Relaxed structures from a DFT study of these cases:
- a 2-atom Zn cluster on Ru(0001)
- a single Zn adatom on Ru(0001)
- a 3-atom Zn cluster on Ru(0001)
- a 4-atom Zn cluster on Ru(0001)
- a 5-atom Zn cluster on Ru(0001)
- a 6-atom Zn cluster on Ru(0001)

They can include metastable forms and reference structures, such as a clean host or a free molecule. Learned potentials proposed many of the starting structures, and made any amorphous part.

A slab (Ru64Zn4), relaxed in RPBE with the first 32 atoms held:
68
Lattice="10.9376 0 0 5.4688 9.4723 0 0 0 25.2491" pbc="T T F"
Ru 0 0 2.028
Ru 2.735 0 2.028
Ru 5.469 0 2.028
Ru 8.203 0 2.028
Ru 1.367 2.368 2.028
Ru 4.102 2.368 2.028
Ru 6.837 2.368 2.028
Ru 9.57 2.368 2.028
Ru 2.735 4.737 2.028
Ru 5.469 4.737 2.028
Ru 8.203 4.737 2.028
Ru 10.937 4.737 2.028
Ru 4.102 7.104 2.028
Ru 6.836 7.104 2.028
Ru 9.57 7.104 2.028
Ru 12.305 7.104 2.028
Ru 2.735 1.579 4.185
Ru 5.469 1.579 4.185
Ru 8.203 1.579 4.185
Ru 10.937 1.579 4.185
Ru 4.102 3.947 4.185
Ru 6.836 3.947 4.185
Ru 9.57 3.947 4.185
Ru 12.305 3.947 4.185
Ru 5.469 6.315 4.185
Ru 8.203 6.315 4.185
Ru 10.937 6.315 4.185
Ru 13.672 6.315 4.185
Ru 6.837 8.683 4.185
Ru 9.57 8.683 4.185
Ru 12.305 8.683 4.185
Ru 15.039 8.683 4.185
Ru 1.37 2.369 6.333
Ru 4.102 2.365 6.34
Ru 6.833 2.369 6.333
Ru 9.571 2.368 6.33
Ru 2.741 4.74 6.324
Ru 5.463 4.74 6.324
Ru 8.201 4.738 6.333
Ru 10.94 4.738 6.333
Ru 4.102 7.097 6.325
Ru 6.839 7.106 6.34
Ru 9.57 7.11 6.335
Ru 12.302 7.106 6.34
Ru 5.469 9.469 6.333
Ru 8.208 9.47 6.335
Ru 10.933 9.47 6.335
Ru 13.672 9.469 6.333
Ru 2.741 1.574 8.42
Ru 5.463 1.574 8.42
Ru 4.102 3.939 8.409
Ru 6.793 3.972 8.417
Ru 12.348 3.972 8.417
Ru 5.475 6.319 8.409
Ru 8.204 6.322 8.42
Ru 10.936 6.322 8.42
Ru 13.665 6.319 8.409
Ru 15.04 8.634 8.418
Ru 6.843 8.68 8.42
Ru 9.571 8.683 8.422
Ru 12.297 8.68 8.42
Ru 8.161 1.554 8.455
Ru 10.98 1.554 8.455
Ru 9.57 3.996 8.456
Zn 9.568 0.642 10.553
Zn 8.071 3.228 10.553
Zn 11.07 3.231 10.553
Zn 9.572 2.372 12.522

A slab (Ru64Zn4), relaxed in PBEsol with the first 32 atoms held:
68
Lattice="10.7644 0 0 5.3822 9.3222 0 0 0 24.8492" pbc="T T F"
Ru 0 0 1.996
Ru 2.692 0 1.996
Ru 5.382 0 1.996
Ru 8.073 0 1.996
Ru 1.345 2.33 1.996
Ru 4.037 2.33 1.996
Ru 6.728 2.33 1.996
Ru 9.419 2.33 1.996
Ru 2.692 4.662 1.996
Ru 5.382 4.662 1.996
Ru 8.073 4.662 1.996
Ru 10.764 4.662 1.996
Ru 4.037 6.992 1.996
Ru 6.728 6.992 1.996
Ru 9.419 6.992 1.996
Ru 12.11 6.992 1.996
Ru 2.692 1.554 4.119
Ru 5.382 1.554 4.119
Ru 8.073 1.554 4.119
Ru 10.764 1.554 4.119
Ru 4.037 3.884 4.119
Ru 6.728 3.884 4.119
Ru 9.419 3.884 4.119
Ru 12.11 3.884 4.119
Ru 5.382 6.215 4.119
Ru 8.073 6.215 4.119
Ru 10.764 6.215 4.119
Ru 13.456 6.215 4.119
Ru 6.728 8.546 4.119
Ru 9.419 8.546 4.119
Ru 12.11 8.546 4.119
Ru 14.801 8.546 4.119
Ru 1.349 2.332 6.232
Ru 4.037 2.327 6.241
Ru 6.724 2.332 6.232
Ru 9.419 2.331 6.23
Ru 2.697 4.665 6.225
Ru 5.376 4.665 6.225
Ru 8.07 4.664 6.232
Ru 10.768 4.664 6.232
Ru 4.037 6.985 6.225
Ru 6.731 6.994 6.241
Ru 9.419 6.996 6.237
Ru 12.107 6.994 6.241
Ru 5.383 9.318 6.232
Ru 8.077 9.32 6.236
Ru 10.761 9.32 6.236
Ru 13.455 9.318 6.232
Ru 2.697 1.549 8.294
Ru 5.376 1.549 8.294
Ru 8.031 1.529 8.322
Ru 10.806 1.529 8.322
Ru 4.037 3.878 8.283
Ru 6.686 3.909 8.291
Ru 9.419 3.933 8.323
Ru 12.152 3.909 8.291
Ru 5.388 6.218 8.283
Ru 8.074 6.222 8.294
Ru 10.763 6.222 8.294
Ru 13.45 6.218 8.283
Ru 6.735 8.543 8.294
Ru 9.419 8.546 8.294
Ru 12.103 8.542 8.294
Ru 14.801 8.497 8.291
Zn 9.415 0.659 10.351
Zn 7.965 3.163 10.35
Zn 10.873 3.166 10.35
Zn 9.421 2.335 12.203

A slab (Ru64Zn5), relaxed in r2SCAN+rVV10 with the first 32 atoms held:
69
Lattice="10.7864 0 0 5.3932 9.3413 0 0 0 24.9" pbc="T T F"
Ru 0 0 2
Ru 2.697 0 2
Ru 5.393 0 2
Ru 8.09 0 2
Ru 1.348 2.335 2
Ru 4.045 2.335 2
Ru 6.742 2.335 2
Ru 9.438 2.335 2
Ru 2.697 4.671 2
Ru 5.393 4.671 2
Ru 8.09 4.671 2
Ru 10.786 4.671 2
Ru 4.045 7.006 2
Ru 6.742 7.006 2
Ru 9.438 7.006 2
Ru 12.135 7.006 2
Ru 2.697 1.557 4.127
Ru 5.393 1.557 4.127
Ru 8.09 1.557 4.127
Ru 10.786 1.557 4.127
Ru 4.045 3.892 4.127
Ru 6.742 3.892 4.127
Ru 9.438 3.892 4.127
Ru 12.135 3.892 4.127
Ru 5.393 6.228 4.127
Ru 8.09 6.228 4.127
Ru 10.786 6.228 4.127
Ru 13.483 6.228 4.127
Ru 6.742 8.563 4.127
Ru 9.438 8.563 4.127
Ru 12.135 8.563 4.127
Ru 14.831 8.563 4.127
Ru 2.689 0.005 6.232
Ru 5.4 0.005 6.232
Ru 8.09 0.007 6.243
Ru 10.786 0.007 6.243
Ru 4.045 2.341 6.247
Ru 6.75 2.336 6.237
Ru 9.438 2.342 6.228
Ru 12.126 2.336 6.237
Ru 8.088 4.669 6.243
Ru 10.788 4.669 6.243
Ru 6.743 7.001 6.249
Ru 9.438 6.99 6.236
Ru 12.133 7.001 6.249
Ru 2.698 4.674 6.259
Ru 5.391 4.674 6.259
Ru 4.045 7.002 6.251
Ru 2.714 1.613 8.328
Ru 5.375 1.612 8.328
Ru 8.117 1.565 8.316
Ru 10.759 1.565 8.316
Ru 4.044 3.909 8.312
Ru 6.743 3.897 8.305
Ru 9.437 3.901 8.296
Ru 12.134 3.897 8.305
Ru 5.39 6.224 8.314
Ru 8.083 6.212 8.325
Ru 10.794 6.212 8.325
Ru 13.487 6.224 8.314
Ru 6.694 8.516 8.338
Ru 9.438 8.546 8.267
Ru 12.181 8.516 8.338
Ru 14.831 8.569 8.311
Zn 1.391 0.803 10.356
Zn 6.699 0.803 10.356
Zn 4.045 0.865 10.438
Zn 8.107 7.888 10.396
Zn 10.768 7.886 10.396

A slab (Ru64Zn5), relaxed in r2SCAN+rVV10 with the first 32 atoms held:
69
Lattice="10.7864 0 0 5.3932 9.3413 0 0 0 24.9" pbc="T T F"
Ru 0 0 2
Ru 2.697 0 2
Ru 5.393 0 2
Ru 8.09 0 2
Ru 1.348 2.335 2
Ru 4.045 2.335 2
Ru 6.742 2.335 2
Ru 9.438 2.335 2
Ru 2.697 4.671 2
Ru 5.393 4.671 2
Ru 8.09 4.671 2
Ru 10.786 4.671 2
Ru 4.045 7.006 2
Ru 6.742 7.006 2
Ru 9.438 7.006 2
Ru 12.135 7.006 2
Ru 2.697 1.557 4.127
Ru 5.393 1.557 4.127
Ru 8.09 1.557 4.127
Ru 10.786 1.557 4.127
Ru 4.045 3.892 4.127
Ru 6.742 3.892 4.127
Ru 9.438 3.892 4.127
Ru 12.135 3.892 4.127
Ru 5.393 6.228 4.127
Ru 8.09 6.228 4.127
Ru 10.786 6.228 4.127
Ru 13.483 6.228 4.127
Ru 6.742 8.563 4.127
Ru 9.438 8.563 4.127
Ru 12.135 8.563 4.127
Ru 14.831 8.563 4.127
Ru 10.786 0.003 6.243
Ru 4.036 2.348 6.235
Ru 6.75 2.348 6.235
Ru 9.44 2.342 6.241
Ru 12.132 2.342 6.241
Ru 5.393 4.666 6.247
Ru 9.441 7.001 6.24
Ru 12.131 7.001 6.24
Ru 10.786 9.333 6.231
Ru 2.696 4.666 6.257
Ru 8.09 4.666 6.257
Ru 10.786 4.672 6.259
Ru 6.744 7.011 6.25
Ru 14.828 7.011 6.25
Ru 8.083 9.333 6.254
Ru 13.489 9.333 6.254
Ru 2.656 1.596 8.326
Ru 5.393 1.561 8.259
Ru 8.13 1.597 8.326
Ru 10.786 1.559 8.302
Ru 4.044 3.933 8.332
Ru 6.742 3.933 8.332
Ru 9.44 3.899 8.308
Ru 12.132 3.899 8.308
Ru 5.393 6.226 8.31
Ru 8.086 6.221 8.307
Ru 10.786 6.225 8.306
Ru 13.487 6.221 8.307
Ru 6.687 8.54 8.334
Ru 9.458 8.516 8.326
Ru 12.115 8.516 8.325
Ru 14.886 8.539 8.334
Zn 8.141 9.334 10.34
Zn 13.432 9.334 10.339
Zn 4.061 2.265 10.375
Zn 6.725 2.264 10.375
Zn 10.786 9.263 10.437

A slab (Ru64Zn5), relaxed in r2SCAN+rVV10 with the first 32 atoms held:
69
Lattice="10.7864 0 0 5.3932 9.3413 0 0 0 24.9" pbc="T T F"
Ru 0 0 2
Ru 2.697 0 2
Ru 5.393 0 2
Ru 8.09 0 2
Ru 1.348 2.335 2
Ru 4.045 2.335 2
Ru 6.742 2.335 2
Ru 9.438 2.335 2
Ru 2.697 4.671 2
Ru 5.393 4.671 2
Ru 8.09 4.671 2
Ru 10.786 4.671 2
Ru 4.045 7.006 2
Ru 6.742 7.006 2
Ru 9.438 7.006 2
Ru 12.135 7.006 2
Ru 2.697 1.557 4.127
Ru 5.393 1.557 4.127
Ru 8.09 1.557 4.127
Ru 10.786 1.557 4.127
Ru 4.045 3.892 4.127
Ru 6.742 3.892 4.127
Ru 9.438 3.892 4.127
Ru 12.135 3.892 4.127
Ru 5.393 6.228 4.127
Ru 8.09 6.228 4.127
Ru 10.786 6.228 4.127
Ru 13.483 6.228 4.127
Ru 6.742 8.563 4.127
Ru 9.438 8.563 4.127
Ru 12.135 8.563 4.127
Ru 14.831 8.563 4.127
Ru 1.351 2.336 6.242
Ru 4.048 2.323 6.234
Ru 6.737 2.334 6.241
Ru 5.39 4.673 6.245
Ru 8.089 4.675 6.241
Ru 10.79 4.67 6.247
Ru 6.754 7.009 6.234
Ru 9.443 7.009 6.241
Ru 12.132 7.008 6.239
Ru 5.394 9.339 6.242
Ru 10.787 9.336 6.241
Ru 13.485 9.339 6.247
Ru 9.443 2.333 6.25
Ru 13.477 4.666 6.252
Ru 14.832 7.014 6.252
Ru 8.092 9.34 6.26
Ru 5.396 1.525 8.312
Ru 8.09 1.544 8.308
Ru 2.691 1.554 8.307
Ru 10.794 1.553 8.307
Ru 4.05 3.857 8.324
Ru 6.771 3.876 8.328
Ru 9.451 3.899 8.308
Ru 12.091 3.865 8.32
Ru 5.427 6.241 8.324
Ru 8.118 6.242 8.312
Ru 10.783 6.22 8.303
Ru 13.439 6.254 8.322
Ru 6.741 8.569 8.307
Ru 9.436 8.564 8.301
Ru 12.139 8.57 8.303
Ru 14.833 8.616 8.321
Zn 5.496 3.012 10.39
Zn 13.412 4.67 10.357
Zn 6.879 5.413 10.391
Zn 14.799 7.069 10.358
Zn 4.748 5.042 11.573

A slab (Ru64Zn5), relaxed in r2SCAN+rVV10 with the first 32 atoms held:
69
Lattice="10.7864 0 0 5.3932 9.3413 0 0 0 24.9" pbc="T T F"
Ru 0 0 2
Ru 2.697 0 2
Ru 5.393 0 2
Ru 8.09 0 2
Ru 1.348 2.335 2
Ru 4.045 2.335 2
Ru 6.742 2.335 2
Ru 9.438 2.335 2
Ru 2.697 4.671 2
Ru 5.393 4.671 2
Ru 8.09 4.671 2
Ru 10.786 4.671 2
Ru 4.045 7.006 2
Ru 6.742 7.006 2
Ru 9.438 7.006 2
Ru 12.135 7.006 2
Ru 2.697 1.557 4.127
Ru 5.393 1.557 4.127
Ru 8.09 1.557 4.127
Ru 10.786 1.557 4.127
Ru 4.045 3.892 4.127
Ru 6.742 3.892 4.127
Ru 9.438 3.892 4.127
Ru 12.135 3.892 4.127
Ru 5.393 6.228 4.127
Ru 8.09 6.228 4.127
Ru 10.786 6.228 4.127
Ru 13.483 6.228 4.127
Ru 6.742 8.563 4.127
Ru 9.438 8.563 4.127
Ru 12.135 8.563 4.127
Ru 14.831 8.563 4.127
Ru 2.696 0.004 6.244
Ru 5.395 0.006 6.242
Ru 8.096 0.001 6.247
Ru 4.059 2.34 6.233
Ru 6.748 2.339 6.24
Ru 9.438 2.338 6.238
Ru 2.7 4.67 6.241
Ru 8.092 4.667 6.239
Ru 10.792 4.669 6.246
Ru 4.049 7.008 6.241
Ru 6.748 6.996 6.232
Ru 9.436 7.007 6.242
Ru 12.137 2.345 6.252
Ru 5.398 4.671 6.259
Ru 12.142 7.005 6.251
Ru 16.175 9.339 6.251
Ru 2.731 1.573 8.323
Ru 5.423 1.573 8.313
Ru 8.088 1.551 8.301
Ru 10.746 1.582 8.325
Ru 4.045 3.897 8.306
Ru 6.741 3.895 8.301
Ru 9.445 3.901 8.301
Ru 12.14 3.948 8.321
Ru 5.39 6.229 8.305
Ru 8.093 6.198 8.313
Ru 10.787 6.215 8.309
Ru 13.494 6.224 8.307
Ru 6.747 8.529 8.321
Ru 9.469 8.547 8.329
Ru 14.788 8.535 8.321
Ru 12.148 8.572 8.309
Zn 4.173 0.745 10.391
Zn 12.107 2.404 10.36
Zn 8.173 7.7 10.392
Zn 16.118 9.335 10.36
Zn 2.048 0.386 11.583

A slab (Ru64Zn5), relaxed in RPBE with the first 32 atoms held:
69
Lattice="10.9376 0 0 5.4688 9.4723 0 0 0 25.2491" pbc="T T F"
Ru 0 0 2.028
Ru 2.735 0 2.028
Ru 5.469 0 2.028
Ru 8.203 0 2.028
Ru 1.367 2.368 2.028
Ru 4.102 2.368 2.028
Ru 6.837 2.368 2.028
Ru 9.57 2.368 2.028
Ru 2.735 4.737 2.028
Ru 5.469 4.737 2.028
Ru 8.203 4.737 2.028
Ru 10.937 4.737 2.028
Ru 4.102 7.104 2.028
Ru 6.836 7.104 2.028
Ru 9.57 7.104 2.028
Ru 12.305 7.104 2.028
Ru 2.735 1.579 4.185
Ru 5.469 1.579 4.185
Ru 8.203 1.579 4.185
Ru 10.937 1.579 4.185
Ru 4.102 3.947 4.185
Ru 6.836 3.947 4.185
Ru 9.57 3.947 4.185
Ru 12.305 3.947 4.185
Ru 5.469 6.315 4.185
Ru 8.203 6.315 4.185
Ru 10.937 6.315 4.185
Ru 13.672 6.315 4.185
Ru 6.837 8.683 4.185
Ru 9.57 8.683 4.185
Ru 12.305 8.683 4.185
Ru 15.039 8.683 4.185
Ru 2.731 0.003 6.321
Ru 5.473 0.002 6.321
Ru 8.203 0.006 6.33
Ru 10.938 0.006 6.33
Ru 4.102 2.372 6.338
Ru 6.844 2.369 6.324
Ru 9.57 2.375 6.315
Ru 12.297 2.369 6.324
Ru 2.736 4.739 6.345
Ru 5.467 4.739 6.345
Ru 8.201 4.734 6.33
Ru 10.94 4.734 6.329
Ru 4.102 7.101 6.337
Ru 6.837 7.101 6.337
Ru 9.57 7.092 6.326
Ru 12.304 7.101 6.337
Ru 2.748 1.631 8.443
Ru 5.455 1.631 8.443
Ru 8.231 1.588 8.425
Ru 10.909 1.588 8.425
Ru 4.101 3.966 8.423
Ru 6.835 3.951 8.416
Ru 9.57 3.954 8.406
Ru 12.306 3.951 8.416
Ru 5.464 6.311 8.425
Ru 8.194 6.297 8.434
Ru 10.946 6.297 8.434
Ru 13.677 6.311 8.425
Ru 9.57 8.665 8.399
Ru 15.039 8.688 8.42
Ru 6.79 8.639 8.452
Ru 12.351 8.639 8.452
Zn 1.356 0.845 10.538
Zn 6.848 0.845 10.537
Zn 4.103 0.935 10.62
Zn 8.187 7.956 10.58
Zn 10.955 7.955 10.579

A slab (Ru64Zn5), relaxed in PBEsol with the first 32 atoms held:
69
Lattice="10.7644 0 0 5.3822 9.3222 0 0 0 24.8492" pbc="T T F"
Ru 0 0 1.996
Ru 2.692 0 1.996
Ru 5.382 0 1.996
Ru 8.073 0 1.996
Ru 1.345 2.33 1.996
Ru 4.037 2.33 1.996
Ru 6.728 2.33 1.996
Ru 9.419 2.33 1.996
Ru 2.692 4.662 1.996
Ru 5.382 4.662 1.996
Ru 8.073 4.662 1.996
Ru 10.764 4.662 1.996
Ru 4.037 6.992 1.996
Ru 6.728 6.992 1.996
Ru 9.419 6.992 1.996
Ru 12.11 6.992 1.996
Ru 2.692 1.554 4.119
Ru 5.382 1.554 4.119
Ru 8.073 1.554 4.119
Ru 10.764 1.554 4.119
Ru 4.037 3.884 4.119
Ru 6.728 3.884 4.119
Ru 9.419 3.884 4.119
Ru 12.11 3.884 4.119
Ru 5.382 6.215 4.119
Ru 8.073 6.215 4.119
Ru 10.764 6.215 4.119
Ru 13.456 6.215 4.119
Ru 6.728 8.546 4.119
Ru 9.419 8.546 4.119
Ru 12.11 8.546 4.119
Ru 14.801 8.546 4.119
Ru 2.684 0.005 6.22
Ru 5.389 0.005 6.219
Ru 8.074 0.007 6.231
Ru 10.764 0.007 6.231
Ru 4.036 2.336 6.234
Ru 6.736 2.331 6.224
Ru 9.418 2.337 6.216
Ru 12.101 2.331 6.224
Ru 2.693 4.665 6.247
Ru 5.38 4.665 6.247
Ru 8.071 4.659 6.231
Ru 10.766 4.659 6.23
Ru 4.036 6.988 6.239
Ru 6.729 6.987 6.237
Ru 9.419 6.976 6.224
Ru 12.108 6.987 6.237
Ru 2.709 1.609 8.313
Ru 5.364 1.609 8.312
Ru 8.1 1.562 8.301
Ru 10.737 1.562 8.301
Ru 4.036 3.901 8.297
Ru 6.729 3.889 8.29
Ru 9.418 3.893 8.281
Ru 12.11 3.889 8.29
Ru 5.379 6.211 8.299
Ru 8.066 6.199 8.31
Ru 10.772 6.199 8.31
Ru 13.459 6.211 8.299
Ru 6.68 8.499 8.323
Ru 9.419 8.529 8.252
Ru 12.156 8.499 8.322
Ru 14.801 8.551 8.296
Zn 1.388 0.801 10.337
Zn 6.685 0.801 10.337
Zn 4.037 0.863 10.418
Zn 8.091 7.871 10.377
Zn 10.746 7.87 10.377

A slab (Ru64Zn5), relaxed in RPBE with the first 32 atoms held:
69
Lattice="10.9376 0 0 5.4688 9.4723 0 0 0 25.2491" pbc="T T F"
Ru 0 0 2.028
Ru 2.735 0 2.028
Ru 5.469 0 2.028
Ru 8.203 0 2.028
Ru 1.367 2.368 2.028
Ru 4.102 2.368 2.028
Ru 6.837 2.368 2.028
Ru 9.57 2.368 2.028
Ru 2.735 4.737 2.028
Ru 5.469 4.737 2.028
Ru 8.203 4.737 2.028
Ru 10.937 4.737 2.028
Ru 4.102 7.104 2.028
Ru 6.836 7.104 2.028
Ru 9.57 7.104 2.028
Ru 12.305 7.104 2.028
Ru 2.735 1.579 4.185
Ru 5.469 1.579 4.185
Ru 8.203 1.579 4.185
Ru 10.937 1.579 4.185
Ru 4.102 3.947 4.185
Ru 6.836 3.947 4.185
Ru 9.57 3.947 4.185
Ru 12.305 3.947 4.185
Ru 5.469 6.315 4.185
Ru 8.203 6.315 4.185
Ru 10.937 6.315 4.185
Ru 13.672 6.315 4.185
Ru 6.837 8.683 4.185
Ru 9.57 8.683 4.185
Ru 12.305 8.683 4.185
Ru 15.039 8.683 4.185
Ru 2.733 0 6.33
Ru 5.466 0.001 6.331
Ru 8.206 -0.001 6.333
Ru 4.114 2.371 6.319
Ru 6.841 2.37 6.33
Ru 9.569 2.368 6.327
Ru 12.303 2.375 6.34
Ru 2.735 4.734 6.328
Ru 5.47 4.735 6.346
Ru 8.203 4.731 6.33
Ru 10.939 4.734 6.332
Ru 4.103 7.104 6.329
Ru 6.839 7.091 6.319
Ru 9.568 7.106 6.331
Ru 12.309 7.101 6.336
Ru 16.399 9.47 6.34
Ru 2.765 1.594 8.43
Ru 5.497 1.591 8.425
Ru 8.199 1.571 8.414
Ru 10.899 1.601 8.448
Ru 6.832 3.948 8.413
Ru 4.101 3.953 8.417
Ru 9.574 3.953 8.414
Ru 12.306 3.997 8.433
Ru 5.463 6.312 8.417
Ru 8.206 6.283 8.425
Ru 10.939 6.301 8.419
Ru 13.68 6.309 8.418
Ru 6.837 8.648 8.43
Ru 12.317 8.688 8.419
Ru 14.995 8.656 8.433
Ru 9.597 8.666 8.456
Zn 12.324 2.425 10.547
Zn 16.365 9.427 10.547
Zn 4.184 0.8 10.574
Zn 8.235 7.814 10.575
Zn 2.068 0.383 11.999

A slab (Ru64Zn5), relaxed in PBEsol with the first 32 atoms held:
69
Lattice="10.7644 0 0 5.3822 9.3222 0 0 0 24.8492" pbc="T T F"
Ru 0 0 1.996
Ru 2.692 0 1.996
Ru 5.382 0 1.996
Ru 8.073 0 1.996
Ru 1.345 2.33 1.996
Ru 4.037 2.33 1.996
Ru 6.728 2.33 1.996
Ru 9.419 2.33 1.996
Ru 2.692 4.662 1.996
Ru 5.382 4.662 1.996
Ru 8.073 4.662 1.996
Ru 10.764 4.662 1.996
Ru 4.037 6.992 1.996
Ru 6.728 6.992 1.996
Ru 9.419 6.992 1.996
Ru 12.11 6.992 1.996
Ru 2.692 1.554 4.119
Ru 5.382 1.554 4.119
Ru 8.073 1.554 4.119
Ru 10.764 1.554 4.119
Ru 4.037 3.884 4.119
Ru 6.728 3.884 4.119
Ru 9.419 3.884 4.119
Ru 12.11 3.884 4.119
Ru 5.382 6.215 4.119
Ru 8.073 6.215 4.119
Ru 10.764 6.215 4.119
Ru 13.456 6.215 4.119
Ru 6.728 8.546 4.119
Ru 9.419 8.546 4.119
Ru 12.11 8.546 4.119
Ru 14.801 8.546 4.119
Ru 2.687 0.001 6.231
Ru 5.381 0.001 6.231
Ru 4.045 2.333 6.222
Ru 6.732 2.332 6.23
Ru 9.415 2.332 6.228
Ru 12.11 2.337 6.239
Ru 2.691 4.658 6.23
Ru 5.382 4.66 6.247
Ru 8.073 4.655 6.23
Ru 10.764 4.659 6.235
Ru 4.038 6.991 6.231
Ru 6.729 6.98 6.222
Ru 9.416 6.99 6.231
Ru 12.112 6.989 6.238
Ru 13.456 9.321 6.235
Ru 16.139 9.317 6.239
Ru 8.068 1.547 8.29
Ru 2.719 1.566 8.307
Ru 5.409 1.568 8.298
Ru 10.723 1.576 8.308
Ru 4.035 3.89 8.293
Ru 6.724 3.885 8.286
Ru 9.421 3.89 8.29
Ru 12.111 3.936 8.305
Ru 5.375 6.211 8.294
Ru 8.073 6.183 8.298
Ru 10.764 6.201 8.295
Ru 13.462 6.21 8.291
Ru 6.729 8.513 8.306
Ru 9.446 8.527 8.314
Ru 14.756 8.517 8.306
Ru 12.12 8.55 8.295
Zn 12.083 2.395 10.347
Zn 16.083 9.308 10.347
Zn 4.15 0.751 10.376
Zn 8.143 7.686 10.375
Zn 2.037 0.383 11.596

A slab (Ru64Zn6), relaxed in r2SCAN+rVV10 with the first 32 atoms held:
70
Lattice="10.7864 0 0 5.3932 9.3413 0 0 0 24.9" pbc="T T F"
Ru 0 0 2
Ru 2.697 0 2
Ru 5.393 0 2
Ru 8.09 0 2
Ru 1.348 2.335 2
Ru 4.045 2.335 2
Ru 6.742 2.335 2
Ru 9.438 2.335 2
Ru 2.697 4.671 2
Ru 5.393 4.671 2
Ru 8.09 4.671 2
Ru 10.786 4.671 2
Ru 4.045 7.006 2
Ru 6.742 7.006 2
Ru 9.438 7.006 2
Ru 12.135 7.006 2
Ru 2.697 1.557 4.127
Ru 5.393 1.557 4.127
Ru 8.09 1.557 4.127
Ru 10.786 1.557 4.127
Ru 4.045 3.892 4.127
Ru 6.742 3.892 4.127
Ru 9.438 3.892 4.127
Ru 12.135 3.892 4.127
Ru 5.393 6.228 4.127
Ru 8.09 6.228 4.127
Ru 10.786 6.228 4.127
Ru 13.483 6.228 4.127
Ru 6.742 8.563 4.127
Ru 9.438 8.563 4.127
Ru 12.135 8.563 4.127
Ru 14.831 8.563 4.127
Ru 1.353 2.343 6.246
Ru 4.046 2.343 6.246
Ru 6.735 2.343 6.225
Ru 9.451 2.343 6.225
Ru 5.39 4.671 6.246
Ru 10.796 4.671 6.246
Ru 4.043 7.003 6.246
Ru 12.141 7.004 6.246
Ru 13.487 9.332 6.225
Ru 2.7 0.003 6.251
Ru 2.699 4.673 6.254
Ru 8.093 4.68 6.259
Ru 6.744 7.008 6.251
Ru 9.442 7.008 6.251
Ru 5.403 9.34 6.259
Ru 10.784 9.34 6.259
Ru 8.092 1.559 8.245
Ru 2.699 1.562 8.308
Ru 5.366 1.603 8.328
Ru 10.818 1.603 8.328
Ru 4.039 3.899 8.306
Ru 6.691 3.898 8.328
Ru 9.494 3.897 8.328
Ru 12.146 3.899 8.306
Ru 5.394 6.228 8.308
Ru 10.792 6.228 8.308
Ru 13.485 6.219 8.306
Ru 8.092 6.288 8.339
Ru 6.795 8.535 8.339
Ru 9.391 8.536 8.339
Ru 12.161 8.517 8.328
Ru 14.811 8.517 8.328
Zn 5.468 0.043 10.34
Zn 10.717 0.044 10.34
Zn 8.093 4.589 10.34
Zn 8.092 0.005 10.427
Zn 6.747 2.335 10.427
Zn 9.437 2.335 10.427

A slab (Ru64Zn6), relaxed in r2SCAN+rVV10 with the first 32 atoms held:
70
Lattice="10.7864 0 0 5.3932 9.3413 0 0 0 24.9" pbc="T T F"
Ru 0 0 2
Ru 2.697 0 2
Ru 5.393 0 2
Ru 8.09 0 2
Ru 1.348 2.335 2
Ru 4.045 2.335 2
Ru 6.742 2.335 2
Ru 9.438 2.335 2
Ru 2.697 4.671 2
Ru 5.393 4.671 2
Ru 8.09 4.671 2
Ru 10.786 4.671 2
Ru 4.045 7.006 2
Ru 6.742 7.006 2
Ru 9.438 7.006 2
Ru 12.135 7.006 2
Ru 2.697 1.557 4.127
Ru 5.393 1.557 4.127
Ru 8.09 1.557 4.127
Ru 10.786 1.557 4.127
Ru 4.045 3.892 4.127
Ru 6.742 3.892 4.127
Ru 9.438 3.892 4.127
Ru 12.135 3.892 4.127
Ru 5.393 6.228 4.127
Ru 8.09 6.228 4.127
Ru 10.786 6.228 4.127
Ru 13.483 6.228 4.127
Ru 6.742 8.563 4.127
Ru 9.438 8.563 4.127
Ru 12.135 8.563 4.127
Ru 14.831 8.563 4.127
Ru 1.352 2.34 6.241
Ru 4.041 2.34 6.242
Ru 6.734 2.34 6.227
Ru 9.445 2.34 6.227
Ru 2.696 4.671 6.22
Ru 5.387 4.671 6.241
Ru 8.09 4.674 6.247
Ru 10.792 4.671 6.241
Ru 4.042 7.001 6.241
Ru 12.137 7.001 6.242
Ru 5.396 9.34 6.247
Ru 10.783 9.34 6.247
Ru 13.483 9.332 6.227
Ru 6.745 7.008 6.261
Ru 9.434 7.008 6.261
Ru 8.09 9.337 6.26
Ru 5.359 1.512 8.331
Ru 10.821 1.512 8.331
Ru 2.697 1.561 8.312
Ru 8.09 1.557 8.255
Ru 4.023 3.905 8.316
Ru 6.763 3.944 8.331
Ru 9.417 3.944 8.331
Ru 12.157 3.905 8.316
Ru 5.39 6.226 8.311
Ru 8.09 6.244 8.314
Ru 10.79 6.226 8.312
Ru 13.483 6.202 8.316
Ru 6.755 8.555 8.314
Ru 9.425 8.555 8.314
Ru 12.079 8.556 8.331
Ru 14.887 8.555 8.331
Zn 6.75 0.783 10.427
Zn 9.43 0.783 10.427
Zn 5.447 3.082 10.353
Zn 8.09 3.105 10.427
Zn 10.732 3.082 10.353
Zn 13.482 7.846 10.353
